Relaxed point defects in Ho2Ge2O7 (P41212)

Each is one defect in a periodic cell, named by the atoms that it adds and removes. Nearby atoms may have rearranged, and its site needn't be the most stable one. Unless it was free, the lattice is the bulk crystal's, which may come from another functional.

One interstitial Ge atom (Ge17Ho16O56, charge +3, atomic moments summing to 0.9 μB), loosely relaxed in r2SCAN:
89
Lattice="6.7779 6.7779 0 -6.7779 6.7779 0 0 0 12.3509" pbc="T T T"
O 1.983 8.754 0.014
Ge 1.122 1.205 0.296
O 2.183 5.756 0.584
O -4.685 6.193 0.652
O -0.266 11.205 0.839
O -0.488 4.447 0.91
Ho -2.478 5.859 1.408
Ho 4.25 5.876 1.377
O -3.009 3.7 1.536
Ge 0.691 5.679 1.497
O -0.485 6.968 1.523
O 6.327 7.023 1.541
Ho -0.779 9.122 1.635
Ge 2.63 9.14 1.623
O -2.633 10.517 1.591
Ge 0.684 12.42 1.654
Ho -1.111 2.516 1.799
Ge -3.844 9.359 2.011
O 1.191 2.161 2.098
O -2.823 7.918 2.23
O 3.829 7.933 2.21
O 1.199 9.183 2.606
O 1.263 5.241 3.13
O 1.401 12.137 3.214
O -2.404 5.54 3.61
O 4.405 5.59 3.613
O -1.085 2.98 3.977
O -3.788 9.718 3.964
O -1.147 9.656 4.012
Ge -2.413 10.828 4.435
Ho -2.338 7.556 4.509
Ho 4.354 7.616 4.548
O -0.226 0.539 4.644
Ge -2.388 4.089 4.589
O 3.161 9.629 4.629
Ge 1.052 6.028 4.738
O -0.21 7.241 4.688
Ho 0.928 2.526 4.804
Ge -5.743 6.112 4.815
Ho 0.971 9.291 4.812
O 2.302 7.186 5.286
O -4.472 7.283 5.312
O 1.072 4.55 5.689
O 0.931 11.382 5.686
O 4.368 4.457 6.143
O -2.034 4.789 6.184
O 4.627 7.677 6.731
O -2.19 7.835 6.693
O 0.465 2.303 7.014
O 0.454 9.062 7.076
Ge -0.651 1.026 7.617
Ho -4.209 7.71 7.641
Ho 2.522 7.732 7.583
Ge -0.701 7.812 7.632
O -6.215 6.544 7.657
O 0.496 6.535 7.668
O 2.897 9.904 7.74
Ge -2.673 4.382 7.803
Ho 0.845 4.394 7.894
Ge 4.045 4.362 7.888
Ho 0.891 11.127 7.871
O 2.878 3.055 8.208
O -3.792 5.651 8.424
O 2.919 5.656 8.377
O -1.204 4.355 8.749
O -1.176 11.162 8.677
O -1.276 1.452 9.25
O -1.423 8.083 9.248
O 2.454 7.963 9.794
O -4.414 7.904 9.918
O 1.147 3.851 10.177
O 1.164 10.579 10.151
Ge 2.56 2.787 10.446
Ho -4.312 5.787 10.623
O 3.737 4.053 10.661
Ho 2.395 5.936 10.698
O 0.225 6.232 10.838
Ge 5.767 7.431 10.79
Ge 2.386 9.416 10.751
O 0.259 12.993 10.784
O -3.09 3.808 10.887
Ho -0.921 4.246 10.943
Ge -1.046 7.438 10.866
Ho -0.912 10.984 10.928
O -2.298 6.293 11.476
O 4.488 6.444 11.506
O -0.961 8.924 11.787
O -0.668 2.079 11.874
O -4.266 9.116 12.318

O in place of one Ho atom (Ge16Ho15O57, charge +1, atomic moments summing to 1.7 μB), loosely relaxed in r2SCAN:
88
Lattice="6.7779 6.7779 0 -6.7779 6.7779 0 0 0 12.3509" pbc="T T T"
O -4.642 5.722 0.529
O 2.256 5.694 0.606
O -0.553 11.35 0.881
O -0.519 4.664 0.989
Ho -2.641 5.811 1.413
Ho 4.402 5.835 1.439
O 3.653 3.718 1.479
Ge 2.775 9.066 1.503
Ge 0.668 12.481 1.495
O -2.922 3.64 1.56
Ge 0.814 5.659 1.579
O 6.355 7.084 1.587
Ge -4.174 9.039 1.592
Ho -0.868 2.44 1.71
O -0.337 7.158 1.656
O 0.013 8.527 1.655
O 3.897 7.881 2.181
O -3.151 7.797 2.251
O 1.161 2.589 2.51
O 1.2 8.733 2.476
O 1.321 12.093 3.114
O 1.393 5.439 3.203
O -2.357 5.59 3.588
O 4.383 5.581 3.621
O -1.137 2.939 3.977
O -1.101 9.759 4.182
Ho -2.367 7.744 4.424
O 3.057 9.669 4.369
Ge -2.422 4.086 4.492
Ho 4.384 7.638 4.525
O -3.66 9.709 4.557
Ge -2.372 10.904 4.612
O -0.221 0.529 4.655
Ge -5.727 6.099 4.711
O -0.224 7.32 4.706
Ho 0.975 2.557 4.766
Ge 1.029 6.114 4.827
Ho 0.91 9.354 4.828
O 2.313 7.244 5.342
O -4.465 7.252 5.252
O 0.962 4.601 5.689
O 1.01 11.421 5.689
O -2.121 4.68 6.141
O 4.628 4.886 6.214
O -2.175 7.765 6.667
O 4.618 7.836 6.721
O 0.463 2.315 7.056
O 0.428 9.095 7.061
O 0.535 6.545 7.624
Ho -4.227 7.768 7.557
Ge -0.69 7.796 7.586
Ho 2.548 7.768 7.592
Ge -0.675 1.069 7.654
O -6.259 6.569 7.704
O 2.877 3.164 7.794
Ge -2.72 4.416 7.792
Ge 4.079 4.437 7.848
O 2.841 9.932 7.801
Ho 0.866 4.375 7.884
Ho 0.846 11.185 7.883
O -3.83 5.692 8.392
O 2.955 5.698 8.463
O -1.226 4.391 8.722
O -1.211 11.129 8.766
O -1.416 8.002 9.218
O -1.344 1.411 9.28
O -4.355 7.998 9.771
O 2.363 7.992 9.783
O 1.11 3.828 10.165
O 1.109 10.654 10.168
Ge 2.388 2.698 10.7
Ho 2.447 5.933 10.69
Ho -4.376 5.954 10.669
Ge 2.369 9.495 10.673
O -3.144 3.922 10.781
O 3.659 3.902 10.82
Ge -1 7.408 10.839
O 0.241 13.07 10.846
Ho -0.985 4.243 10.921
O 0.268 6.209 10.877
Ge 5.771 7.516 10.893
Ho -0.946 11.056 11.023
O -2.276 6.356 11.522
O 4.489 6.42 11.504
O -0.844 8.933 11.698
O -0.948 2.216 11.851
O -4.733 8.734 12.296
O 2.125 8.707 12.273

O in place of one Ho atom (Ge16Ho15O57, charge -1), loosely relaxed in r2SCAN:
88
Lattice="6.7779 6.7779 0 -6.7779 6.7779 0 0 0 12.3509" pbc="T T T"
O -4.637 5.71 0.512
O 2.183 5.92 0.567
O -0.517 11.348 0.843
O -0.499 4.659 0.95
Ho 4.328 5.72 1.429
Ho -2.637 5.845 1.387
Ge 0.775 5.741 1.548
Ge 2.781 9.068 1.543
Ge 0.658 12.495 1.466
O -2.906 3.65 1.586
O 6.328 7.074 1.583
O 0.073 8.553 1.607
Ge -4.104 9.149 1.631
Ho -0.845 2.421 1.688
O 3.693 3.737 1.66
O -0.387 7.173 1.755
O 3.903 7.868 2.195
O -3.271 7.729 2.268
O 1.152 2.537 2.534
O 1.226 8.797 2.53
O 1.301 12.092 3.099
O 1.348 5.434 3.178
O -2.338 5.584 3.583
O 4.378 5.606 3.65
O -1.136 2.93 3.977
O -1.101 9.761 4.207
Ho -2.37 7.757 4.354
O 3.063 9.675 4.392
Ge -2.411 4.086 4.482
Ho 4.389 7.644 4.503
O -3.663 9.697 4.603
Ge -2.384 10.9 4.585
O -0.226 0.518 4.68
Ho 0.981 2.538 4.745
Ge -5.728 6.091 4.695
Ge 1.025 6.104 4.807
O -0.232 7.313 4.763
Ho 0.903 9.346 4.811
O -4.466 7.237 5.242
O 2.315 7.236 5.32
O 0.967 4.588 5.673
O 1.008 11.414 5.683
O -2.113 4.67 6.139
O 4.619 4.87 6.207
O -2.205 7.764 6.579
O 4.61 7.833 6.718
O 0.458 2.308 7.061
O 0.412 9.079 7.061
Ge -0.72 7.752 7.502
O 0.537 6.528 7.558
Ho -4.207 7.772 7.562
Ho 2.531 7.759 7.583
Ge -0.681 1.062 7.655
O -6.26 6.564 7.702
O 2.869 3.163 7.789
Ge -2.73 4.406 7.784
Ge 4.07 4.436 7.84
O 2.825 9.927 7.763
Ho 0.867 4.369 7.885
Ho 0.829 11.177 7.882
O -3.843 5.682 8.369
O 2.942 5.701 8.439
O -1.231 4.361 8.698
O -1.224 11.105 8.761
O -1.535 7.827 9.084
O -1.363 1.381 9.276
O -4.366 8.011 9.783
O 2.349 8.009 9.769
O 1.107 10.665 10.146
O 1.082 3.812 10.16
Ge 2.368 2.703 10.741
O -3.148 3.925 10.724
Ho -4.388 5.951 10.665
Ho 2.408 5.954 10.7
O 0.225 6.209 10.746
Ge 2.352 9.505 10.679
O 3.604 3.949 10.81
Ge -1.045 7.433 10.757
O 0.236 13.069 10.828
Ho -1 4.269 10.919
Ge 5.753 7.495 10.904
Ho -0.977 10.975 11.056
O -2.286 6.334 11.49
O 4.464 6.415 11.497
O -0.87 8.92 11.574
O -0.955 2.219 11.83
O -4.735 8.77 12.339
O 2.167 8.758 12.286

O in place of one Ho atom (Ge16Ho15O57, charge -3), loosely relaxed in r2SCAN:
88
Lattice="6.7779 6.7779 0 -6.7779 6.7779 0 0 0 12.3509" pbc="T T T"
O -4.644 5.708 0.508
O 2.151 5.91 0.528
O -0.561 11.393 0.807
O -0.442 4.621 0.905
O -0.451 7.298 1.23
Ho 4.275 5.767 1.424
Ho -2.571 5.863 1.423
Ge 0.643 12.504 1.449
O -2.859 3.673 1.54
Ge 0.684 5.888 1.493
O 3.706 3.741 1.632
O 6.342 7.109 1.556
Ge 2.735 9.135 1.618
Ge -4.153 9.197 1.632
Ho -0.879 2.464 1.686
O 3.948 7.924 2.203
O -3.429 7.723 2.251
O 1.119 2.632 2.546
O -0.906 6.804 2.586
O 1.368 9.028 2.641
O 1.451 5.654 3.087
O 1.221 12.095 3.097
O 4.427 5.611 3.633
O -2.675 5.541 3.738
O -1.121 3.001 4.001
Ho -2.344 7.766 4.249
O -1.09 9.755 4.203
Ho 4.402 7.663 4.494
O -3.66 9.721 4.531
Ge -2.393 4.095 4.65
Ge -2.362 10.901 4.559
O -0.217 0.538 4.685
Ho 0.997 2.534 4.74
Ge -5.7 6.119 4.682
Ho 0.973 9.375 4.675
Ge 1.063 6.125 4.763
O 3.175 9.622 4.804
O -0.233 7.284 5.08
O -4.473 7.296 5.239
O 2.363 7.2 5.323
O 1.001 4.595 5.616
O 1.047 11.438 5.666
O 4.626 4.864 6.187
O -1.939 4.711 6.269
O -2.232 7.889 6.477
O 4.649 7.793 6.731
O 0.475 2.317 7.061
O 0.474 9.08 7.061
Ge -0.675 7.707 7.275
O 0.597 6.525 7.599
Ho -4.129 7.786 7.569
Ho 2.547 7.793 7.56
Ge -0.64 1.051 7.653
O -6.209 6.564 7.706
O 2.878 3.188 7.793
Ge 4.087 4.458 7.828
O 2.877 9.948 7.82
Ge -2.676 4.417 7.867
Ho 0.873 4.386 7.865
Ho 0.87 11.159 7.858
O -3.818 5.694 8.376
O 2.974 5.725 8.43
O -1.198 11.13 8.735
O -1.179 4.346 8.767
O -1.573 7.682 8.882
O -1.332 1.384 9.266
O -4.331 8.024 9.797
O 2.371 8.03 9.764
O 1.096 3.826 10.139
O 1.137 10.696 10.147
Ge -1.081 7.41 10.583
Ge 2.374 2.727 10.738
O -3.129 3.926 10.697
Ho -4.384 5.942 10.677
Ho 2.39 5.982 10.697
O 0.22 6.219 10.676
Ge 2.36 9.51 10.707
O 3.613 3.971 10.791
O 0.239 13.086 10.807
Ge 5.755 7.508 10.901
Ho -0.979 4.289 10.974
Ho -0.967 10.998 11.037
O -0.847 8.93 11.318
O -2.294 6.341 11.416
O 4.46 6.433 11.479
O -0.951 2.224 11.82
O 2 2.05 12.334
O 2.193 8.781 12.309

O in place of one Ho atom (Ge16Ho15O57, charge -5), loosely relaxed in r2SCAN:
88
Lattice="6.7779 6.7779 0 -6.7779 6.7779 0 0 0 12.3509" pbc="T T T"
O -4.71 5.614 0.435
O 0.435 4.018 0.66
O 2.191 6.155 0.657
O -0.617 11.297 0.871
O -2.427 3.805 1.12
O -0.711 6.338 1.182
Ho 4.248 5.917 1.43
O 6.302 7.032 1.428
Ge 0.607 12.434 1.416
Ge 0.784 5.552 1.549
Ho -2.722 5.956 1.451
Ho -0.76 2.398 1.626
O 3.468 3.931 1.592
Ge -4.136 9.213 1.616
Ge 2.803 9.539 1.669
O 4.012 8.114 2.21
O -3.094 7.938 2.256
O 1.204 2.193 2.617
O -5.425 5.499 3.045
O -0.094 8.333 3.03
O 1.081 7.43 3.084
O 1.055 4.966 3.261
O -2.444 5.669 3.698
O 4.251 5.726 3.663
O -1.11 3.074 4.015
Ho -2.185 7.95 4.269
Ho 4.357 7.807 4.449
O -1.059 10.035 4.388
Ho 0.975 9.345 4.633
O -3.625 9.817 4.576
O -0.252 0.583 4.68
Ho 1.01 2.725 4.72
Ge -2.345 4.208 4.658
Ge -5.692 6.214 4.676
Ge 1.052 6.173 4.662
O 3.149 9.779 4.67
Ge -2.417 11.077 4.682
O -4.447 7.364 5.229
O -0.337 7.131 5.313
O 2.349 7.244 5.371
O 1.073 11.494 5.61
O 1.098 4.723 5.752
O -1.992 4.736 6.328
O 4.544 5.04 6.299
O -2.238 8.106 6.5
O 4.627 7.948 6.668
O 0.483 9.093 6.974
O 0.483 2.35 7.051
Ge -0.667 7.698 7.229
Ho -4.132 7.819 7.532
Ge -0.655 1.073 7.569
O -6.245 6.567 7.622
Ho 2.552 7.776 7.607
O 2.847 3.217 7.832
O 0.61 6.592 7.774
O 2.841 9.945 7.788
Ho 0.859 11.158 7.807
Ho 0.853 4.439 7.926
Ge 4.055 4.475 7.915
Ge -2.692 4.389 7.966
O -3.855 5.703 8.34
O 2.969 5.736 8.548
O -1.197 11.076 8.747
O -1.177 4.306 8.83
O -1.61 7.664 8.854
O 5.339 8.006 9.172
O -4.445 8.024 9.742
O 2.354 8.008 9.817
O 1.107 10.672 10.11
O 1.06 3.805 10.187
O -3.134 3.943 10.5
Ho -4.417 5.938 10.613
Ge -1.117 7.375 10.562
O 0.17 6.175 10.653
Ge 2.361 9.525 10.713
Ge 2.322 2.688 10.76
O 3.583 3.92 10.794
Ho 2.324 5.96 10.807
Ge 5.708 7.432 10.819
O 0.196 13.013 10.756
Ho -0.992 10.951 11.056
Ho -1.009 4.293 11.184
O -0.85 8.884 11.321
O -2.379 6.36 11.364
O 4.445 6.355 11.458
O -0.933 2.128 11.722
O -4.552 8.6 12.316
O 2.291 8.932 12.347

O in place of one Ho atom (Ge16Ho15O57, charge -2, atomic moments summing to 0.9 μB), loosely relaxed in r2SCAN:
88
Lattice="6.7779 6.7779 0 -6.7779 6.7779 0 0 0 12.3509" pbc="T T T"
O -4.684 5.659 0.484
O 2.232 5.673 0.49
O -0.564 11.378 0.83
O -0.553 4.669 0.955
O 0.101 7.395 1.267
Ho 4.31 5.703 1.443
O -2.87 3.613 1.531
Ge 0.805 5.665 1.46
Ho -2.734 5.779 1.461
Ge 0.636 12.485 1.474
O 6.329 7.084 1.593
Ge 2.713 9.09 1.586
Ge -4.132 9.157 1.647
Ho -0.904 2.424 1.693
O -2.998 10.434 1.727
O -1.049 7.435 1.974
O 3.881 7.863 2.209
O -3.528 7.653 2.351
O 1.113 2.684 2.501
O 1.332 9.201 2.584
O 1.377 5.54 3.107
O 1.328 12.142 3.092
O -2.412 5.554 3.667
O 4.376 5.606 3.651
O -1.127 2.949 3.989
Ho -2.362 7.784 4.325
O -1.12 9.766 4.255
Ho 4.393 7.656 4.501
Ge -2.36 4.091 4.622
O -3.676 9.712 4.621
Ge -2.39 10.91 4.598
O -0.214 0.531 4.674
Ho 0.982 2.53 4.721
Ge -5.704 6.111 4.695
O -0.222 7.319 4.707
Ho 0.953 9.363 4.653
O 3.168 9.652 4.746
Ge 1.033 6.115 4.766
O 2.331 7.205 5.304
O -4.458 7.26 5.265
O 0.955 4.591 5.62
O 1.022 11.426 5.66
O -1.967 4.721 6.242
O 4.611 4.901 6.207
O -2.183 7.787 6.556
O 4.631 7.812 6.73
O 0.463 2.318 7.048
O 0.445 9.08 7.065
O 0.544 6.532 7.543
Ge -0.702 7.769 7.489
Ho 2.528 7.804 7.533
Ho -4.18 7.791 7.554
Ge -0.659 1.06 7.653
O -6.228 6.571 7.695
O 2.875 3.185 7.778
Ge -2.69 4.432 7.844
Ge 4.074 4.464 7.841
O 2.865 9.96 7.803
Ho 0.863 4.383 7.856
Ho 0.856 11.17 7.852
O -3.821 5.711 8.375
O 2.934 5.726 8.412
O -1.205 11.132 8.737
O -1.195 4.382 8.758
O -1.541 7.784 9.068
O -1.328 1.403 9.275
O 2.343 8.032 9.725
O -4.363 8.031 9.779
O 1.089 3.837 10.148
O 1.123 10.673 10.146
Ge 2.377 2.732 10.728
O -3.141 3.933 10.704
O 3.626 3.965 10.744
Ho -4.379 5.963 10.663
Ho 2.42 5.991 10.667
Ge 2.361 9.5 10.689
O 0.226 6.231 10.793
Ge -1.057 7.444 10.761
O 0.248 13.08 10.808
Ge 5.767 7.506 10.902
Ho -0.993 4.281 10.958
Ho -0.963 11.001 11.038
O -2.297 6.362 11.531
O 4.473 6.43 11.483
O -0.853 8.952 11.523
O -0.918 2.225 11.827
O 2.264 8.672 12.261
O -4.707 8.796 12.329

O in place of one Ho atom (Ge16Ho15O57, charge -4, atomic moments summing to 0.7 μB), loosely relaxed in r2SCAN:
88
Lattice="6.7779 6.7779 0 -6.7779 6.7779 0 0 0 12.3509" pbc="T T T"
O 2.099 9.022 0.098
O -4.699 5.619 0.456
O 0.344 4.079 0.638
O 2.203 6.162 0.652
O -0.605 11.303 0.868
O -0.677 6.469 1.217
O -2.505 3.796 1.296
Ho 4.265 5.867 1.422
Ho -2.678 6.018 1.402
Ge 0.613 12.438 1.43
Ge 0.774 5.599 1.533
O 6.301 7.031 1.485
Ho -0.713 2.402 1.619
O 3.47 3.919 1.555
Ge -4.127 9.206 1.611
Ge 2.902 9.425 1.652
O 4.003 8.073 2.173
O -3.087 7.943 2.255
O 1.213 2.221 2.612
O 0.029 8.443 3.031
O 1.202 7.523 3.109
O 1.344 12.205 3.058
O 1.031 5.018 3.244
O -2.395 5.702 3.641
O 4.238 5.721 3.66
O -1.103 3.036 3.984
Ho -2.177 7.956 4.274
O 3.113 9.802 4.361
O -1.061 10.033 4.449
Ge -2.349 4.203 4.529
Ho 4.367 7.777 4.476
O -3.626 9.82 4.556
O -0.252 0.551 4.685
Ho 1.015 2.725 4.728
Ge -5.681 6.193 4.679
Ge 1.08 6.207 4.659
Ge -2.423 11.081 4.697
Ho 0.965 9.342 4.752
O -4.445 7.364 5.204
O -0.3 7.182 5.299
O 2.372 7.265 5.427
O 1.121 11.49 5.645
O 1.104 4.742 5.732
O -2.058 4.692 6.22
O 4.519 5.076 6.302
O -2.246 8.034 6.501
O 4.622 7.995 6.666
O 0.486 2.353 7.041
O 0.458 9.101 7.041
Ge -0.675 7.696 7.257
Ho -4.143 7.805 7.528
Ge -0.66 1.088 7.568
O -6.254 6.578 7.627
Ho 2.556 7.759 7.666
O 2.856 3.209 7.804
O 0.608 6.587 7.777
O 2.826 9.929 7.772
Ho 0.848 11.172 7.835
Ge -2.709 4.383 7.861
Ho 0.865 4.436 7.904
Ge 4.054 4.475 7.914
O -3.85 5.682 8.335
O 2.962 5.722 8.57
O -1.211 4.289 8.756
O -1.206 11.089 8.757
O -1.613 7.666 8.871
O 5.319 8.004 9.17
O -4.428 7.999 9.741
O 2.37 7.999 9.913
O 1.107 10.677 10.122
O 1.057 3.763 10.155
O -3.147 3.916 10.632
Ho -4.411 5.925 10.622
O 0.174 6.148 10.628
Ge -1.1 7.367 10.567
Ge 2.323 2.659 10.752
O 3.577 3.891 10.809
Ho 2.324 5.906 10.813
Ge 5.694 7.421 10.814
Ge 2.323 9.528 10.769
O 0.201 13.021 10.766
Ho -0.994 4.26 11.074
Ho -0.996 10.94 11.058
O -0.815 8.874 11.322
O -2.359 6.342 11.369
O 4.444 6.334 11.463
O -0.989 2.119 11.738
O -4.605 8.601 12.323

O in place of one Ge atom (Ge15Ho16O57, charge +2), loosely relaxed in r2SCAN:
88
Lattice="6.7779 6.7779 0 -6.7779 6.7779 0 0 0 12.3509" pbc="T T T"
O -4.735 8.788 0.024
O 2.126 5.798 0.505
O -4.63 5.769 0.573
O -0.424 4.468 0.861
O -0.439 11.266 0.873
Ho 4.224 5.788 1.411
O -2.854 3.585 1.522
Ho -2.551 5.741 1.459
Ge 0.671 5.736 1.485
O -0.535 7.008 1.454
Ge 0.678 12.517 1.529
O 6.238 6.995 1.577
Ge 2.714 9.099 1.566
Ho -0.851 9.176 1.639
O -2.868 10.384 1.552
Ho -0.849 2.394 1.69
Ge -4.068 9.12 1.669
O 3.811 7.849 2.221
O -2.937 7.855 2.238
O 1.221 9.241 2.465
O 1.228 2.384 2.581
O 1.353 5.371 3.091
O -5.365 5.454 3.135
O -2.357 5.544 3.646
O 4.39 5.549 3.626
O -1.082 9.74 3.926
O -1.066 2.946 3.98
Ho -2.32 7.631 4.427
O -0.169 7.348 4.516
Ho 4.434 7.619 4.492
Ge -2.336 4.06 4.579
O 3.185 9.623 4.609
Ge -2.339 10.85 4.563
Ge 1.059 6.106 4.693
Ho 1.022 9.34 4.676
O -3.577 9.603 4.662
O -0.138 0.552 4.762
Ho 1.01 2.581 4.78
Ge -5.668 6.104 4.769
O 2.343 7.199 5.277
O -4.336 7.159 5.41
O 0.996 4.651 5.683
O 0.981 11.387 5.674
O -2.041 4.745 6.199
O -2.046 11.503 6.202
O 4.634 7.764 6.721
O -1.78 7.702 6.754
O 0.564 9.053 6.97
O 0.48 2.313 7.07
O 0.221 6.682 7.259
O -0.608 7.761 7.493
Ho 2.55 7.811 7.507
Ho -4.183 7.727 7.577
Ge -0.661 1.053 7.651
O 2.863 3.106 7.823
Ge -2.714 4.421 7.812
Ge 4.015 4.432 7.808
O -6.178 6.605 7.774
O 2.815 9.961 7.759
Ho 0.812 4.338 7.863
Ho 0.801 11.18 7.864
O 2.786 5.669 8.327
O -3.819 5.695 8.43
O -1.223 4.343 8.732
O -1.276 11.178 8.75
O -1.331 1.41 9.263
O -2.44 8.023 9.477
O 2.396 8.002 9.706
O -3.843 8.014 9.993
O 1.087 3.746 10.156
O 1.069 10.606 10.16
O 0.091 6.366 10.487
O -3.172 3.859 10.746
Ho -4.378 5.779 10.743
Ho 2.353 6.044 10.691
Ge 2.33 9.441 10.689
O 3.624 4.07 10.827
O 0.289 13.114 10.789
Ge 2.426 2.838 10.875
Ge -1.244 7.433 10.894
Ge 5.757 7.506 10.877
Ho -1.025 4.212 10.951
Ho -0.977 11.119 10.963
O 4.489 6.391 11.46
O -2.32 6.206 11.578
O -1.034 8.96 11.705
O -0.952 2.182 11.838
O 2.082 8.692 12.286

O in place of one Ge atom (Ge15Ho16O57, charge +4), loosely relaxed in r2SCAN:
88
Lattice="6.7779 6.7779 0 -6.7779 6.7779 0 0 0 12.3509" pbc="T T T"
O -4.772 8.759 0.014
O 2.105 5.814 0.55
O -4.648 5.78 0.588
O -0.422 4.49 0.828
O -0.429 11.267 0.865
Ho -2.558 5.75 1.44
Ho 4.229 5.782 1.411
O -2.847 3.59 1.495
Ge 0.655 5.733 1.533
O -2.849 10.378 1.512
Ho -0.83 2.389 1.622
O -0.546 7.01 1.588
O 6.243 6.993 1.611
Ge -4.07 9.135 1.629
Ge 2.709 9.115 1.571
Ho -0.831 9.186 1.623
Ge 0.671 12.507 1.559
O -2.962 7.864 2.229
O 3.811 7.851 2.184
O 1.233 2.452 2.55
O 1.233 9.218 2.522
O 1.324 5.396 3.155
O 1.383 12.156 3.163
O 4.401 5.54 3.63
O -2.308 5.583 3.609
O -1.047 2.966 3.905
O -1.071 9.717 3.957
Ho 4.457 7.634 4.399
Ho -2.354 7.657 4.359
Ge -2.316 4.073 4.475
O 3.203 9.648 4.503
Ge -2.321 10.85 4.575
O -0.113 0.609 4.721
Ho 1.002 2.636 4.733
Ho 1.088 9.438 4.684
O -3.575 9.616 4.688
Ge -5.685 6.126 4.76
Ge 1.102 6.124 4.759
O -0.16 7.385 4.794
O -4.317 7.141 5.388
O 2.407 7.169 5.361
O 0.953 4.682 5.748
O 0.906 11.44 5.715
O -2.124 4.739 6.124
O -2.038 11.497 6.231
O 4.719 7.932 6.582
O -1.844 7.515 6.84
O 0.526 2.333 7.08
O 1.696 9.421 7.095
O 0.214 6.941 7.29
Ho -4.247 7.728 7.542
O -0.756 7.761 7.548
Ge -0.659 1.121 7.611
Ho 2.87 7.629 7.618
Ge -2.722 4.495 7.74
O -6.212 6.657 7.734
O 2.863 3.054 7.81
Ge 4.016 4.354 7.819
Ho 0.844 4.307 7.905
Ho 0.72 11.321 7.941
O 2.813 9.879 7.956
O 2.786 5.577 8.372
O -3.891 5.66 8.375
O -1.268 4.291 8.67
O -1.288 11.09 8.764
O 5.207 7.99 9.148
O -2.485 8.004 9.467
O 2.363 7.955 9.76
O -3.877 7.978 9.975
O 1.041 3.693 10.14
O 1.04 10.605 10.16
O 0.042 6.337 10.381
O -3.204 3.841 10.696
Ho 2.308 5.997 10.742
Ge 2.285 9.425 10.703
O 0.245 13.109 10.678
O 3.582 4.032 10.811
Ho -4.42 5.765 10.786
Ge 5.683 7.463 10.812
Ge 2.389 2.793 10.858
Ho -1.065 4.212 10.946
Ge -1.27 7.415 10.851
Ho -1.017 11.08 10.997
O 4.464 6.341 11.467
O -2.324 6.183 11.568
O -0.992 2.152 11.747
O -1.047 8.916 11.702
O 1.988 8.754 12.323

O in place of one Ge atom (Ge15Ho16O57, charge -2), loosely relaxed in r2SCAN:
88
Lattice="6.7779 6.7779 0 -6.7779 6.7779 0 0 0 12.3509" pbc="T T T"
O 2.136 5.891 0.532
O -4.607 5.837 0.589
O -0.381 4.458 0.905
O -0.435 11.238 0.912
Ho 4.241 5.768 1.373
Ge -4.045 9.064 1.423
O -2.885 10.39 1.447
Ge 0.7 5.738 1.528
Ho -2.547 5.782 1.533
O 6.234 6.989 1.52
Ge 0.682 12.51 1.497
Ho -0.87 2.376 1.633
O -2.847 3.606 1.594
O -0.515 6.986 1.626
Ge 2.704 9.131 1.617
Ho -0.88 9.149 1.689
O -2.929 7.887 2.185
O 3.823 7.855 2.197
O 1.232 2.365 2.353
O 1.227 9.162 2.555
O 1.408 5.37 3.12
O 1.35 12.158 3.116
O 4.435 5.533 3.594
O -2.397 5.557 3.727
O -1.064 2.961 3.951
O -1.071 9.73 3.973
O -3.677 9.692 4.385
Ho 4.42 7.611 4.462
Ge -2.369 10.829 4.541
O -0.197 0.506 4.588
Ge -2.324 4.065 4.622
O -0.171 7.274 4.636
Ho -2.366 7.699 4.642
O 3.188 9.628 4.628
Ho 1.022 2.5 4.681
Ge 1.088 6.068 4.745
Ge -5.749 6.034 4.755
Ho 1.009 9.237 4.772
O -4.484 7.162 5.297
O 2.387 7.17 5.281
O 1 4.576 5.665
O 0.92 11.297 5.654
O 4.531 4.742 6.179
O -2.008 4.765 6.24
O 4.744 7.858 6.623
O -2.419 8.365 6.564
O 0.523 2.325 6.997
O 0.733 8.875 7.088
O -6.254 6.458 7.513
O -0.132 7.755 7.515
Ge -0.564 1.035 7.596
Ho -4.107 7.786 7.594
Ho 2.773 7.785 7.645
O 0.806 6.664 7.72
O 2.917 9.97 7.766
Ge 4.086 4.319 7.854
Ho 0.855 4.42 7.891
Ge -2.676 4.467 7.877
Ho 0.901 11.116 7.918
O 2.793 3.169 8.206
O -3.828 5.708 8.443
O 3.041 5.685 8.395
O -1.173 11.008 8.71
O -1.17 4.346 8.757
O 5.383 7.96 9.175
O -5.171 8.103 9.632
O 2.574 8.032 9.834
O -2.682 7.965 9.856
O 1.025 10.481 10.095
O 1.135 4.006 10.21
Ge 2.467 2.701 10.387
O 0.086 6.438 10.598
O -3.156 4.009 10.708
Ho 2.353 5.973 10.668
Ho -4.275 6.328 10.747
Ge 2.394 9.543 10.711
O 3.63 3.998 10.757
Ge 5.807 7.446 10.839
Ge -1.296 7.505 10.891
O 0.255 12.96 10.893
Ho -0.969 4.328 10.987
Ho -0.979 11.02 10.963
O 4.503 6.367 11.477
O -2.219 6.207 11.747
O -0.931 2.175 11.755
O -0.94 8.955 11.822
O -4.425 8.615 12.074
O 2.059 8.883 12.34
